Relaxed point defects in InGaO3 (Pna21)

Each is one defect in a periodic cell, named by the atoms that it adds and removes. Nearby atoms may have rearranged, and its site needn't be the most stable one. Unless it was free, the lattice is the bulk crystal's, which may come from another functional.

One interstitial In atom (Ga16In17O48, charge +3), loosely relaxed in r2SCAN:
81
Lattice="5.2945 9.1662 0 5.2945 -9.1662 0 5.2945 0 -9.8017" pbc="T T T"
In 14.211 -1.379 -9.759
In 11.5 -3.153 -9.657
In 11.627 6.05 -9.701
In 8.744 1.739 -9.462
O 5.549 -1.383 -8.664
O 13.422 -2.956 -8.56
O 10.487 -7.44 -8.474
O 10.692 -1.266 -8.537
O 8.014 -0.002 -8.471
O 7.815 3.278 -8.508
O 10.338 -4.507 -8.449
O 8.076 -2.849 -8.431
O 13.133 -0.059 -8.399
O 13.121 2.926 -8.373
O 10.452 4.669 -8.431
O 10.522 1.559 -8.332
Ga 8.787 -7.732 -7.8
Ga 6.124 3.22 -7.836
Ga 11.389 3.177 -7.793
Ga 6.891 -1.361 -7.16
Ga 9.633 0.124 -7.245
Ga 9.458 -3.189 -7.051
Ga 12.22 -1.404 -7.076
Ga 9.472 5.924 -7.017
O 11.254 -2.933 -6.465
O 5.926 -2.829 -6.36
O 8.748 -1.456 -6.351
O 8.554 7.423 -6.226
O 6.09 -0.073 -6.062
O 11.218 -0.098 -6.087
O 8.728 -7.777 -5.96
O 6.115 3.193 -5.981
O 8.722 -4.421 -5.88
O 8.839 1.273 -5.93
O 11.438 3.168 -5.944
O 8.741 4.629 -5.93
In 6.89 -4.048 -4.991
In 4.373 -0.49 -4.982
In 6.932 5.079 -5.007
In 9.545 -6.037 -4.896
In 6.933 1.42 -4.933
In 12.163 1.381 -4.879
In 9.543 3.053 -4.889
In 9.562 -0.477 -4.57
O 10.359 1.407 -3.662
O 5.07 1.52 -3.7
O 5.441 -4.717 -3.562
O 8.053 -2.818 -3.594
O 10.777 -1.863 -3.641
O 2.728 0.005 -3.595
O 7.786 2.885 -3.574
O 7.787 -6.335 -3.528
O 5.32 -1.761 -3.509
O 5.405 4.438 -3.517
O 8.013 6.144 -3.501
O 7.88 0.065 -3.435
Ga 4.43 -3.289 -2.911
Ga 9.731 -3.239 -2.95
Ga 7.007 -1.46 -2.851
Ga 7.145 7.671 -2.938
Ga 3.621 1.452 -2.44
Ga 8.89 1.496 -2.233
Ga 6.383 -5.922 -2.146
Ga 6.315 3.222 -2.149
O 4.671 -6.291 -1.432
O 1.988 1.69 -1.258
O 7.264 1.814 -1.264
O 4.515 2.931 -1.293
O 7.086 -4.484 -1.202
O 9.638 0.07 -1.218
O 1.781 -1.387 -1.109
O 7.098 4.549 -1.068
O 4.499 6.125 -1.11
O 4.4 -3.201 -1.048
O 6.996 -1.447 -1.003
O 4.384 0.264 -1.05
In 3.558 -5.167 -0.105
In 3.626 -1.458 -0.083
In 0.771 0.385 -0.121
In 6.316 0.426 -0.097
In 3.556 4.514 -0.125

One interstitial In atom (Ga16In17O48, charge +1), loosely relaxed in r2SCAN:
81
Lattice="5.2945 9.1662 0 5.2945 -9.1662 0 5.2945 0 -9.8017" pbc="T T T"
In 11.629 -3.04 -9.774
In 8.987 -1.372 -9.653
In 11.638 6.093 -9.747
In 14.33 -1.424 -9.647
O 10.88 -1.396 -8.6
O 8.203 6.052 -8.619
O 10.573 -7.34 -8.469
O 10.417 -4.354 -8.472
O 5.641 -1.383 -8.484
O 13.187 0 -8.486
O 7.903 0.2 -8.478
O 10.694 1.793 -8.529
O 7.943 3.001 -8.464
O 13.22 2.98 -8.5
O 10.522 4.711 -8.472
O 8.053 -2.885 -8.415
Ga 8.787 -7.681 -7.851
Ga 9.047 1.566 -7.868
Ga 11.607 -5.572 -7.849
Ga 11.534 3.298 -7.828
Ga 12.108 -1.345 -7.072
Ga 9.399 5.865 -7.068
Ga 9.486 -3.243 -7.009
Ga 6.875 -1.824 -7.008
In 6.504 1.051 -6.96
O 11.227 -2.913 -6.34
O 8.532 7.433 -6.347
O 5.795 -3.082 -6.203
O 8.575 -1.76 -6.219
O 8.677 -4.602 -6.053
O 11.328 -0.009 -6.064
O 6.08 3.063 -6.082
O 8.585 4.544 -6.08
O 8.806 -7.813 -6.012
O 8.575 1.385 -6.042
O 11.338 3.119 -6.002
O 6.188 -0.409 -5.631
In 9.609 -0.455 -4.987
In 9.561 -6.052 -4.88
In 6.937 -4.269 -4.913
In 4.208 -0.593 -4.891
In 12.194 1.429 -4.866
In 9.468 3.118 -4.878
In 6.937 5.084 -4.923
In 6.892 1.295 -4.127
O 10.249 1.445 -3.763
O 7.646 -6.052 -3.748
O 4.88 1.414 -3.7
O 7.617 3.236 -3.711
O 10.673 -1.73 -3.59
O 5.348 4.512 -3.56
O 8.026 6.306 -3.555
O 5.303 -4.698 -3.511
O 7.992 -3.03 -3.524
O 2.657 0.056 -3.545
O 5.338 -1.724 -3.423
O 8.17 -0.148 -3.409
Ga 4.394 -3.212 -2.852
Ga 9.717 -3.17 -2.927
Ga 7.083 -1.577 -2.878
Ga 7.049 7.75 -2.896
Ga 6.416 -5.879 -2.201
Ga 9.159 1.294 -2.144
Ga 3.773 1.378 -2.125
Ga 6.4 3.377 -2.133
O 7.317 1.687 -1.64
O 2.077 1.793 -1.458
O 4.746 -6.358 -1.396
O 4.719 2.915 -1.419
O 7.126 -4.587 -1.088
O 1.87 -1.372 -1.054
O 7.199 -1.401 -1.051
O 9.872 0.001 -1.07
O 4.529 0.071 -1.069
O 7.222 4.614 -1.08
O 4.518 6.036 -1.084
O 4.425 -3.155 -1.004
In 1.058 0.525 -0.199
In 3.706 -5.072 -0.148
In 6.35 0.481 -0.139
In 3.66 4.197 -0.138

One interstitial In atom (Ga16In17O48, charge +2, atomic moments summing to 0.8 μB), loosely relaxed in r2SCAN:
81
Lattice="5.2945 9.1662 0 5.2945 -9.1662 0 5.2945 0 -9.8017" pbc="T T T"
In 11.635 -3.04 -9.779
In 8.989 -1.379 -9.655
In 11.642 6.094 -9.746
In 14.329 -1.427 -9.649
O 10.883 -1.4 -8.604
O 8.204 6.049 -8.618
O 10.572 -7.345 -8.472
O 10.43 -4.37 -8.477
O 5.651 -1.362 -8.475
O 13.185 0.001 -8.494
O 7.903 0.192 -8.463
O 10.681 1.794 -8.526
O 7.935 2.982 -8.459
O 13.215 2.975 -8.516
O 10.524 4.714 -8.469
O 8.059 -2.891 -8.415
Ga 8.779 -7.68 -7.857
Ga 9.045 1.557 -7.852
Ga 11.535 3.298 -7.831
Ga 6.322 3.595 -7.832
Ga 12.104 -1.343 -7.076
Ga 9.389 5.866 -7.062
Ga 9.482 -3.249 -7.009
Ga 6.88 -1.822 -7.007
In 6.496 1.051 -6.987
O 11.233 -2.933 -6.354
O 8.535 7.446 -6.355
O 5.787 -3.068 -6.198
O 8.578 -1.765 -6.217
O 8.669 -4.612 -6.06
O 11.309 -0.005 -6.076
O 6.078 3.03 -6.073
O 8.563 4.54 -6.089
O 8.811 -7.815 -6.02
O 8.541 1.385 -6.025
O 11.327 3.121 -6.004
O 6.202 -0.373 -5.629
In 9.608 -0.459 -4.981
In 9.557 -6.051 -4.875
In 6.935 -4.269 -4.912
In 4.209 -0.589 -4.891
In 12.186 1.425 -4.873
In 9.465 3.131 -4.872
In 6.932 5.094 -4.906
In 6.901 1.306 -4.118
O 7.641 -6.062 -3.751
O 10.239 1.45 -3.768
O 4.895 1.412 -3.708
O 7.614 3.238 -3.709
O 10.68 -1.737 -3.592
O 5.343 4.514 -3.564
O 8.039 6.323 -3.567
O 5.302 -4.69 -3.511
O 7.987 -3.034 -3.518
O 2.657 0.064 -3.548
O 5.339 -1.708 -3.421
O 8.167 -0.144 -3.416
Ga 4.4 -3.199 -2.853
Ga 9.715 -3.168 -2.921
Ga 7.085 -1.572 -2.881
Ga 7.052 7.755 -2.893
Ga 6.421 -5.884 -2.197
Ga 9.158 1.291 -2.144
Ga 3.777 1.372 -2.133
Ga 6.405 3.374 -2.125
O 7.312 1.679 -1.647
O 2.088 1.795 -1.453
O 4.751 -6.367 -1.391
O 4.722 2.912 -1.423
O 7.13 -4.596 -1.077
O 1.874 -1.374 -1.052
O 7.201 -1.397 -1.054
O 9.876 0.004 -1.067
O 4.525 0.073 -1.061
O 7.231 4.615 -1.082
O 4.524 6.038 -1.078
O 4.433 -3.155 -1.005
In 3.714 -5.068 -0.151
In 1.066 0.527 -0.206
In 6.346 0.48 -0.139
In 3.665 4.189 -0.134

O in place of one Ga atom (Ga15In16O49, charge +1), loosely relaxed in r2SCAN:
80
Lattice="5.2945 9.1662 0 5.2945 -9.1662 0 5.2945 0 -9.8017" pbc="T T T"
In 14.279 -1.381 -9.778
In 11.634 -3.125 -9.723
In 8.932 -1.485 -9.749
In 11.469 0.363 -9.743
In 11.573 6.064 -9.674
O 8.179 -3.238 -8.713
O 10.819 -1.493 -8.591
O 5.537 -1.39 -8.608
O 8.25 6.092 -8.606
O 7.839 -0.052 -8.49
O 13.176 2.876 -8.482
O 10.532 4.635 -8.475
O 10.521 -7.419 -8.425
O 10.56 -4.508 -8.384
O 13.133 -0.054 -8.431
O 10.509 1.677 -8.403
O 7.877 2.911 -8.408
Ga 8.816 -7.754 -7.805
Ga 8.785 1.4 -7.808
Ga 11.474 3.164 -7.839
Ga 6.197 3.175 -7.714
Ga 6.792 -1.279 -7.055
Ga 9.479 -3.247 -7.05
Ga 12.118 -1.339 -7.037
Ga 9.443 5.982 -7.028
O 5.889 -2.839 -6.357
O 8.533 -1.716 -6.389
O 11.186 -2.843 -6.309
O 8.53 7.485 -6.267
O 8.691 -4.581 -6.059
O 8.762 -7.732 -5.972
O 6.089 0.012 -5.957
O 11.346 -0.016 -6.025
O 8.734 1.373 -5.976
O 11.42 3.197 -6.008
O 8.683 4.657 -5.976
O 6.163 3.178 -5.872
In 6.96 -4.083 -5.014
In 9.582 -0.464 -5.002
In 4.317 -0.426 -4.959
In 12.23 1.443 -4.857
In 9.601 3.129 -4.92
In 6.92 5.101 -4.947
In 9.563 -5.991 -4.775
In 6.909 1.466 -4.709
O 7.683 -6.051 -3.707
O 4.977 1.43 -3.694
O 10.441 1.468 -3.735
O 5.318 4.628 -3.676
O 5.418 -4.626 -3.584
O 8.004 -2.866 -3.562
O 5.356 -1.695 -3.543
O 10.637 -1.633 -3.535
O 2.725 0.03 -3.535
O 8.039 0.049 -3.488
O 8.067 2.794 -3.543
O 7.986 6.214 -3.456
Ga 4.444 -3.192 -2.928
Ga 9.72 -3.143 -2.942
Ga 7.06 -1.414 -2.902
Ga 7.058 7.743 -2.924
Ga 9.088 1.517 -2.354
Ga 6.449 -5.885 -2.208
Ga 3.768 1.276 -2.202
O 6.519 3.032 -1.705
O 4.739 -6.242 -1.417
O 2.088 1.739 -1.41
O 7.218 1.879 -1.228
O 4.607 2.768 -1.22
O 7.191 -4.579 -1.111
O 4.473 -3.228 -1.073
O 1.788 -1.441 -1.07
O 7.118 -1.379 -1.052
O 4.517 -0.029 -1.118
O 9.695 0.228 -1.089
O 7.038 4.156 -1.093
O 4.528 6.019 -1.081
In 0.95 0.526 -0.097
In 3.753 -5.088 0
In 3.607 4.182 -0.016

O in place of one Ga atom (Ga15In16O49, charge +3), loosely relaxed in r2SCAN:
80
Lattice="5.2945 9.1662 0 5.2945 -9.1662 0 5.2945 0 -9.8017" pbc="T T T"
In 9.002 -1.385 -9.755
In 11.69 6.009 -9.797
In 11.766 -3.155 -9.615
In 14.348 -1.414 -9.647
O 8.353 -3.169 -8.792
O 5.679 -1.477 -8.657
O 10.852 -1.494 -8.659
O 10.533 -4.576 -8.554
O 10.486 -7.494 -8.469
O 7.895 -0.054 -8.461
O 10.516 1.707 -8.458
O 7.897 2.911 -8.393
O 13.135 2.871 -8.408
O 10.476 4.628 -8.448
O 13.18 -0.083 -8.311
O 8.147 6.414 -8.188
Ga 8.821 1.406 -7.792
Ga 6.154 3.13 -7.837
Ga 11.443 3.164 -7.757
Ga 8.811 -7.743 -7.74
Ga 9.404 -3.288 -7.133
Ga 12.061 -1.42 -7.083
Ga 6.763 -1.34 -7.064
Ga 9.523 5.705 -7.065
O 11.096 -2.92 -6.39
O 5.824 -2.878 -6.332
O 8.443 -1.793 -6.345
O 8.642 -4.589 -6.053
O 11.323 -0.091 -5.992
O 5.981 -0.043 -6.01
O 8.709 1.355 -5.961
O 5.996 3.119 -5.997
O 8.639 4.54 -5.991
O 8.682 -7.741 -5.905
O 11.308 3.249 -5.917
O 8.308 7.321 -5.613
In 6.796 4.938 -5.071
In 6.959 -4.001 -4.976
In 9.529 -0.543 -5.016
In 9.461 -5.997 -4.776
In 4.305 -0.328 -4.817
In 6.875 1.428 -4.843
In 12.107 1.472 -4.848
In 9.466 3.099 -4.813
O 7.879 6.696 -4.335
O 7.49 -5.93 -3.676
O 5.007 1.487 -3.703
O 10.282 1.494 -3.713
O 7.605 3.135 -3.738
O 5.483 -1.657 -3.642
O 8.006 -2.896 -3.499
O 10.576 -1.671 -3.497
O 8.02 0.06 -3.531
O 2.684 0.204 -3.467
O 5.335 4.543 -3.526
O 5.311 -4.341 -3.309
Ga 7.005 7.868 -3.009
O 4.619 -3.266 -2.787
Ga 9.7 -3.171 -2.826
Ga 7.114 -1.405 -2.824
Ga 9.114 1.284 -2.169
Ga 6.491 3.211 -2.163
Ga 3.834 1.278 -2.128
Ga 6.547 -5.981 -2.004
O 4.784 -6.312 -1.455
O 4.67 -3.255 -1.437
O 7.456 1.728 -1.353
O 4.805 2.791 -1.435
O 2.199 1.732 -1.259
O 1.94 -1.489 -1.195
O 4.673 -0.043 -1.161
O 7.271 4.56 -1.172
O 9.894 0.001 -1.101
O 7.28 -4.609 -0.996
O 7.223 -1.44 -0.992
O 4.471 5.952 -0.968
In 3.641 -5.223 -0.077
In 1.035 0.44 -0.054
In 3.741 3.921 -0.102
In 6.364 0.474 -0.029

O in place of one Ga atom (Ga15In16O49, charge -1), loosely relaxed in r2SCAN:
80
Lattice="5.2945 9.1662 0 5.2945 -9.1662 0 5.2945 0 -9.8017" pbc="T T T"
In 11.573 -3.125 -9.798
In 14.253 -1.43 -9.732
In 8.966 -1.346 -9.732
In 11.629 6.033 -9.632
O 10.841 -1.465 -8.666
O 5.542 -1.375 -8.636
O 10.434 -7.38 -8.522
O 10.398 -4.497 -8.536
O 8.161 -2.929 -8.508
O 13.138 -0.027 -8.466
O 10.461 1.752 -8.506
O 13.348 -2.889 -8.437
O 7.87 0.008 -8.419
O 13.135 2.928 -8.391
O 7.845 2.971 -8.371
O 10.391 4.631 -8.429
Ga 8.773 -7.741 -7.796
Ga 11.396 -5.933 -7.848
Ga 8.789 1.478 -7.765
Ga 11.415 3.194 -7.769
Ga 12.172 -1.451 -7.118
Ga 6.861 -1.293 -7.109
Ga 9.384 -3.22 -7.004
Ga 9.423 5.959 -7.023
O 5.926 -2.882 -6.538
O 11.168 -2.936 -6.351
O 8.52 -1.671 -6.213
O 6.058 0.088 -6.175
O 11.379 -0.095 -6.079
O 8.525 7.429 -6.145
O 8.768 -7.765 -5.973
O 11.41 3.115 -5.954
O 6.054 3.224 -6.004
O 8.592 -4.467 -5.877
O 8.785 1.472 -5.937
O 8.754 4.658 -5.885
In 9.654 -0.442 -4.955
In 6.947 5.026 -4.969
In 6.812 -3.754 -4.87
In 4.426 -0.478 -4.942
In 12.222 1.387 -4.881
In 6.925 1.454 -4.879
In 9.518 -6.005 -4.841
In 9.642 3.192 -4.687
O 5.748 -1.801 -4.013
O 5.105 1.439 -3.754
O 10.377 1.355 -3.719
O 7.683 3.099 -3.689
O 10.785 -1.764 -3.584
O 7.942 -6.451 -3.492
O 5.722 -4.904 -3.529
O 2.787 -0.021 -3.55
O 8.072 0.095 -3.53
O 5.431 4.52 -3.524
O 8.138 -2.881 -3.425
O 7.942 6.101 -3.082
Ga 7.113 -1.398 -2.931
Ga 9.817 -3.172 -2.839
Ga 7.113 7.789 -2.817
O 4.035 -2.922 -2.623
Ga 3.701 1.395 -2.275
Ga 6.471 -5.961 -2.178
Ga 9.07 1.279 -2.208
Ga 6.438 3.208 -2.17
O 4.711 -6.381 -1.469
O 4.725 2.83 -1.454
O 7.396 1.721 -1.364
O 2.063 1.721 -1.259
O 4.528 0.044 -1.205
O 9.83 -0.036 -1.162
O 4.202 -3.203 -1.14
O 7.107 -1.415 -1.088
O 7.172 -4.654 -1.012
O 1.818 -1.375 -0.996
O 7.074 4.465 -0.952
O 4.491 5.969 -0.99
In 3.609 -5.234 -0.163
In 6.249 0.484 -0.097
In 3.669 3.984 -0.107
In 0.938 0.474 -0.035

O in place of one Ga atom (Ga15In16O49, charge -3), loosely relaxed in r2SCAN:
80
Lattice="5.2945 9.1662 0 5.2945 -9.1662 0 5.2945 0 -9.8017" pbc="T T T"
In 14.132 -1.292 -9.751
In 11.618 -3.235 -9.728
In 9.085 -1.427 -9.744
In 11.577 6.162 -9.664
O 10.409 -7.442 -8.57
O 5.517 -1.321 -8.611
O 10.452 1.907 -8.563
O 10.431 -4.61 -8.503
O 13.34 -2.855 -8.453
O 7.94 -0.001 -8.494
O 7.815 2.931 -8.472
O 7.989 -2.794 -8.396
O 10.635 -1.85 -8.382
O 13.072 -0.099 -8.361
O 10.319 4.859 -8.297
O 13.264 3.031 -8.216
Ga 14 1.373 -7.852
Ga 11.466 3.367 -7.935
Ga 8.814 1.486 -7.837
Ga 6.104 3.134 -7.811
Ga 9.593 -3.141 -7.073
Ga 12.193 -1.469 -7.125
Ga 6.959 -1.399 -7.129
Ga 9.416 5.987 -7.001
O 5.882 -2.778 -6.281
O 11.311 -2.977 -6.228
O 8.583 -1.728 -6.159
O 8.575 7.473 -6.177
O 11.346 -0.109 -6.113
O 6.207 -0.022 -6.063
O 11.416 3.203 -6.058
O 8.783 -7.762 -6
O 8.767 -4.501 -6.015
O 8.789 1.402 -6.02
O 6.077 3.1 -5.982
O 8.704 4.639 -5.972
In 6.994 -4.04 -5.065
In 4.433 -0.444 -5.03
In 9.629 -0.444 -4.957
In 12.203 1.388 -5.004
In 9.62 3.142 -4.878
In 9.56 -6.031 -4.795
In 6.945 1.461 -4.789
In 6.966 4.903 -4.837
O 7.668 -6.194 -3.752
O 5.001 1.319 -3.782
O 10.367 1.349 -3.824
O 7.868 3.029 -3.769
O 5.48 -4.605 -3.614
O 2.691 -0.024 -3.631
O 5.262 4.571 -3.64
O 7.989 -2.922 -3.504
O 5.352 -1.714 -3.531
O 10.666 -1.709 -3.542
O 7.998 0.047 -3.46
O 8.009 6.174 -3.436
Ga 4.457 -3.223 -2.898
Ga 9.713 -3.178 -2.9
Ga 7.05 -1.452 -2.862
Ga 7.074 7.695 -2.921
Ga 3.554 1.17 -2.329
Ga 6.552 -5.957 -2.211
Ga 9.195 1.284 -2.244
O 4.828 -6.297 -1.63
O 4.347 2.66 -1.554
O 1.898 1.549 -1.49
O 9.946 -0.123 -1.259
O 4.569 0.015 -1.211
O 7.258 -4.677 -1.085
O 7.058 -1.549 -1.053
O 1.935 -1.439 -1.083
O 4.442 -3.286 -1.047
O 4.478 6.003 -1.034
O 7.944 1.697 -0.929
O 7.191 4.549 -0.907
In 5.966 1.513 -0.751
O 6.216 3.667 -0.252
In 3.69 -5.446 -0.153
In 3.781 4.049 -0.14
In 0.975 0.393 -0.042

O in place of one Ga atom (Ga15In16O49, charge +2, atomic moments summing to 0.9 μB), loosely relaxed in r2SCAN:
80
Lattice="5.2945 9.1662 0 5.2945 -9.1662 0 5.2945 0 -9.8017" pbc="T T T"
In 9.017 -1.423 -9.798
In 11.68 6 -9.779
In 11.737 -3.153 -9.663
In 14.336 -1.41 -9.648
O 8.326 -3.154 -8.758
O 5.683 -1.453 -8.676
O 10.853 -1.486 -8.666
O 10.487 -7.482 -8.483
O 10.527 -4.557 -8.527
O 7.918 -0.057 -8.487
O 10.52 1.716 -8.454
O 7.893 2.906 -8.383
O 13.144 2.896 -8.404
O 10.465 4.63 -8.441
O 13.181 -0.07 -8.319
O 13.422 -2.754 -8.197
Ga 8.823 1.402 -7.784
Ga 6.149 3.139 -7.841
Ga 8.815 -7.729 -7.747
Ga 11.447 3.18 -7.747
Ga 9.382 -3.282 -7.109
Ga 12.047 -1.429 -7.087
Ga 6.77 -1.31 -7.076
Ga 9.493 5.734 -7.039
O 5.82 -2.856 -6.364
O 11.078 -2.913 -6.368
O 8.441 -1.761 -6.335
O 5.972 0.024 -6.086
O 8.598 -4.548 -6.008
O 11.326 -0.091 -5.994
O 8.726 1.376 -5.952
O 5.983 3.138 -5.999
O 8.635 4.531 -5.992
O 8.687 -7.737 -5.913
O 11.307 3.257 -5.91
O 8.318 7.328 -5.669
In 6.798 4.945 -5.064
In 9.534 -0.527 -4.997
In 6.905 -3.936 -4.915
In 6.879 1.436 -4.86
In 12.117 1.474 -4.853
In 9.441 -5.985 -4.777
In 4.347 -0.338 -4.824
In 9.495 3.148 -4.749
O 7.921 6.693 -4.356
O 5.559 -1.675 -3.757
O 7.516 -5.962 -3.665
O 5.017 1.503 -3.706
O 10.295 1.488 -3.703
O 7.6 3.145 -3.739
O 8.038 -2.876 -3.476
O 10.609 -1.675 -3.508
O 8.025 0.081 -3.528
O 2.708 0.193 -3.487
O 5.336 4.544 -3.522
O 5.34 -4.461 -3.307
Ga 7.041 7.852 -3.03
Ga 9.721 -3.159 -2.815
Ga 7.102 -1.392 -2.834
O 4.548 -3.406 -2.719
Ga 9.117 1.278 -2.156
Ga 6.476 3.198 -2.167
Ga 3.833 1.28 -2.143
Ga 6.519 -5.975 -2.024
O 4.787 -6.363 -1.41
O 7.448 1.719 -1.352
O 4.801 2.777 -1.421
O 4.654 -3.382 -1.317
O 2.196 1.727 -1.275
O 1.948 -1.505 -1.211
O 4.676 -0.059 -1.196
O 7.233 4.546 -1.159
O 9.9 -0.026 -1.117
O 7.284 -4.634 -0.987
O 7.22 -1.428 -1
O 4.465 5.956 -0.958
In 3.649 -5.189 -0.101
In 1.037 0.441 -0.07
In 3.739 3.911 -0.094
In 6.349 0.47 -0.03

O in place of one Ga atom (Ga15In16O49, charge -2, atomic moments summing to 0.9 μB), loosely relaxed in r2SCAN:
80
Lattice="5.2945 9.1662 0 5.2945 -9.1662 0 5.2945 0 -9.8017" pbc="T T T"
In 9.034 -1.46 -9.754
In 11.601 -3.227 -9.733
In 14.135 -1.313 -9.745
In 11.55 6.181 -9.664
O 10.363 -7.441 -8.567
O 5.485 -1.302 -8.613
O 10.397 -4.616 -8.522
O 13.378 -2.905 -8.508
O 7.905 -0.015 -8.473
O 12.931 -0.013 -8.494
O 7.801 2.927 -8.452
O 7.978 -2.82 -8.435
O 10.628 -1.836 -8.4
O 10.478 1.841 -8.42
O 10.392 4.768 -8.357
O 13.133 3.016 -8.336
Ga 13.948 1.395 -7.873
Ga 8.773 1.473 -7.802
Ga 6.077 3.132 -7.823
Ga 11.421 3.312 -7.767
Ga 9.578 -3.15 -7.091
Ga 12.144 -1.464 -7.107
Ga 6.944 -1.353 -7.138
Ga 9.419 5.994 -7.04
O 5.876 -2.776 -6.349
O 8.581 7.535 -6.292
O 11.304 -2.994 -6.249
O 8.569 -1.735 -6.176
O 8.71 -4.503 -6.06
O 11.355 -0.111 -6.078
O 8.743 -7.751 -6.034
O 6.201 -0.01 -6.034
O 8.774 1.408 -5.985
O 6.065 3.111 -5.995
O 8.742 4.657 -5.987
O 11.455 3.207 -5.937
In 6.995 -3.937 -5.055
In 4.412 -0.433 -5.038
In 9.615 -0.443 -4.957
In 9.535 -6.011 -4.852
In 12.217 1.358 -4.919
In 6.929 1.494 -4.755
In 9.625 3.151 -4.843
In 6.972 4.897 -4.847
O 10.367 1.347 -3.804
O 4.987 1.355 -3.797
O 7.852 3.096 -3.783
O 5.238 4.573 -3.658
O 7.777 -6.292 -3.643
O 5.53 -4.607 -3.596
O 5.379 -1.732 -3.579
O 2.736 -0.025 -3.596
O 8.005 -2.87 -3.496
O 10.679 -1.699 -3.543
O 8.004 0.078 -3.45
O 8.039 6.198 -3.488
Ga 4.474 -3.223 -2.912
Ga 9.728 -3.165 -2.901
Ga 7.045 -1.411 -2.859
Ga 7.095 7.694 -2.928
Ga 3.665 1.227 -2.308
Ga 6.575 -5.967 -2.198
Ga 9.185 1.275 -2.241
O 4.865 -6.334 -1.613
O 2.007 1.592 -1.415
O 4.54 2.532 -1.278
O 4.591 -0.066 -1.211
O 9.923 -0.115 -1.239
O 7.265 -4.65 -1.101
O 4.437 -3.306 -1.063
O 1.898 -1.44 -1.087
O 7.215 4.632 -1.053
O 7.028 -1.468 -1.039
O 7.904 1.781 -0.997
O 4.468 6.002 -1.034
O 6.213 3.767 -0.619
In 6.12 1.086 -0.391
In 3.677 -5.455 -0.203
In 0.97 0.423 -0.06
In 3.743 4.042 -0.125

O in place of one In atom (Ga16In15O49, charge +1), loosely relaxed in r2SCAN:
80
Lattice="5.2945 9.1662 0 5.2945 -9.1662 0 5.2945 0 -9.8017" pbc="T T T"
In 14.268 -1.428 -9.766
In 11.536 0.45 -9.772
In 11.522 -3.187 -9.741
In 8.963 -1.358 -9.74
In 11.67 6.015 -9.668
O 5.517 -1.404 -8.663
O 8.212 6.013 -8.662
O 10.861 -1.397 -8.602
O 10.524 -7.414 -8.456
O 8.038 -2.811 -8.446
O 13.168 -0.077 -8.39
O 7.845 -0.015 -8.389
O 10.471 1.699 -8.385
O 13.051 2.815 -8.438
O 7.859 2.942 -8.389
O 10.516 4.633 -8.44
O 10.55 -4.366 -8.277
Ga 8.821 -7.712 -7.842
Ga 8.774 1.46 -7.752
Ga 6.121 3.25 -7.827
Ga 11.42 3.16 -7.742
Ga 6.847 -1.388 -7.178
Ga 9.42 -3.317 -7.128
Ga 12.081 -1.263 -7.095
Ga 9.406 5.868 -7.122
O 5.768 -2.815 -6.356
O 8.405 7.332 -6.277
O 11.011 -2.666 -6.195
O 8.372 -1.881 -6.143
O 6.051 -0.061 -6.078
O 8.816 -7.795 -5.97
O 8.663 -4.599 -6.011
O 6.178 3.208 -5.955
O 8.689 4.589 -5.977
O 11.355 0.03 -5.948
O 8.868 1.368 -5.894
O 11.421 3.217 -5.882
In 6.96 -3.906 -5.051
In 9.647 -0.725 -5.073
In 4.315 -0.597 -5.091
In 6.946 5.239 -5.081
In 6.954 1.381 -4.952
In 9.618 -6.026 -4.895
In 12.258 1.458 -4.822
In 9.583 3.187 -4.765
O 7.923 -6.27 -3.593
O 5.483 -1.704 -3.637
O 2.841 0.032 -3.574
O 8.147 -0.032 -3.595
O 5.234 1.661 -3.59
O 7.86 2.764 -3.553
O 5.544 4.516 -3.556
O 5.493 -4.589 -3.5
O 8.103 -2.972 -3.478
O 10.728 -1.69 -3.494
O 8.072 6.243 -3.519
O 10.515 1.909 -3.267
Ga 9.836 -3.221 -2.888
Ga 4.51 -3.115 -2.883
Ga 7.156 -1.463 -2.892
Ga 7.162 7.758 -2.897
Ga 6.243 2.918 -2.396
Ga 6.509 -5.996 -2.323
Ga 8.848 1.272 -2.333
Ga 3.697 1.422 -2.185
O 7.215 1.604 -1.395
O 1.982 1.686 -1.357
O 4.636 2.949 -1.395
O 7.039 -4.734 -1.076
O 4.483 -2.958 -1.085
O 7.149 -1.455 -1.063
O 1.819 -1.436 -1.065
O 4.5 0.134 -1.106
O 9.713 0.208 -1.069
O 9.252 3.215 -1.093
O 7.305 4.341 -1.115
O 4.592 5.957 -1.052
O 8.503 4.018 -0.454
In 3.579 4.14 -0.054
In 0.943 0.454 -0.038
